Relaxed surfaces of LuWO4 (P2/c)

Miller indices refer to the conventional cell with roughly a = 5.0 Å, b = 5.4 Å, c = 5.2 Å, beta = 96.9°. A slab's termination, or an adsorbate's site, needn't be the most stable one. Unless it was free, the lattice is the bulk crystal's, which may come from another functional.

A (010) slab with CO added as an adsorbate (1 C, 8 Lu, 33 O and 8 W atoms), relaxed in r2SCAN+U with the first 16 atoms held:
50
Lattice="4.4989 5.1831 0 -5.6406 5.1831 0 0 0 25.0987" pbc="T T F"
O 1.182 2.707 6.359
O -2.031 5.059 6.362
O 3.013 5.075 6.358
O 0.585 7.907 6.362
Lu -0.15 1.297 7.321
Lu -0.721 6.481 7.327
W -2.97 3.889 7.427
W 2.099 3.89 7.428
O -1.633 2.694 8.163
O -4.308 5.085 8.163
O 0.764 5.088 8.171
O -2.206 7.876 8.172
O 1.016 2.48 8.998
O -1.886 5.304 9.001
O 3.184 5.301 8.996
O 0.445 7.658 8.999
W -3.254 6.483 9.662
W 1.814 6.48 9.663
Lu -1.009 9.071 10.043
Lu -0.428 3.892 10.052
O -1.476 2.106 10.83
O -4.457 5.672 10.836
O 0.606 5.683 10.837
O -2.05 7.282 10.837
O 0.891 3.094 11.787
O -1.75 4.676 11.786
O 3.301 4.691 11.753
O 0.304 8.287 11.772
Lu -0.16 1.302 12.542
Lu -0.726 6.498 12.564
W -3 3.933 12.943
W 2.098 3.924 12.956
O -1.655 2.659 13.6
O -4.344 5.124 13.604
O 0.748 5.137 13.589
O -2.188 7.887 13.613
O -1.926 5.301 14.418
O 3.18 5.275 14.396
O 0.484 7.746 14.444
O 1.05 2.574 14.484
W 1.999 6.675 15.148
W -3.281 6.51 15.16
Lu -1.026 9.073 15.288
Lu -0.33 4.116 15.361
O -4.14 5.289 16.24
O 1.011 5.455 16.209
O -1.574 2.442 16.308
O -2.322 7.644 16.265
C -1.331 5.029 17.625
O -1.527 5.405 18.665

A (010) slab (8 Lu, 32 O and 8 W atoms), relaxed in r2SCAN+U with the first 16 atoms held:
48
Lattice="4.4989 5.1831 0 -5.6406 5.1831 0 0 0 25.0987" pbc="T T F"
O 1.182 2.707 6.359
O -2.031 5.059 6.362
O 3.013 5.075 6.358
O 0.585 7.907 6.362
Lu -0.15 1.297 7.321
Lu -0.721 6.481 7.327
W -2.97 3.889 7.427
W 2.099 3.89 7.428
O -1.633 2.694 8.163
O -4.308 5.085 8.163
O 0.764 5.088 8.171
O -2.206 7.876 8.172
O 1.016 2.48 8.998
O -1.886 5.304 9.001
O 3.184 5.301 8.996
O 0.445 7.658 8.999
W -3.254 6.484 9.662
W 1.814 6.481 9.664
Lu -1.007 9.072 10.042
Lu -0.428 3.89 10.051
O -1.475 2.106 10.831
O -4.453 5.67 10.837
O 0.605 5.681 10.835
O -2.048 7.282 10.837
O 0.903 3.088 11.77
O -1.75 4.671 11.798
O 3.314 4.692 11.763
O 0.305 8.283 11.766
Lu -0.152 1.305 12.549
Lu -0.724 6.498 12.561
W -3.007 3.925 12.948
W 2.104 3.911 12.948
O -1.664 2.64 13.606
O -4.354 5.109 13.609
O 0.735 5.11 13.567
O -2.187 7.876 13.614
O 1.04 2.541 14.44
O -1.938 5.27 14.445
O 3.148 5.267 14.429
O 0.469 7.737 14.435
W -3.285 6.488 15.178
W 1.977 6.686 15.172
Lu -0.301 4.075 15.297
Lu -1.046 9.062 15.299
O -4.175 5.287 16.247
O 0.929 5.474 16.193
O -1.635 2.521 16.311
O -2.395 7.672 16.268
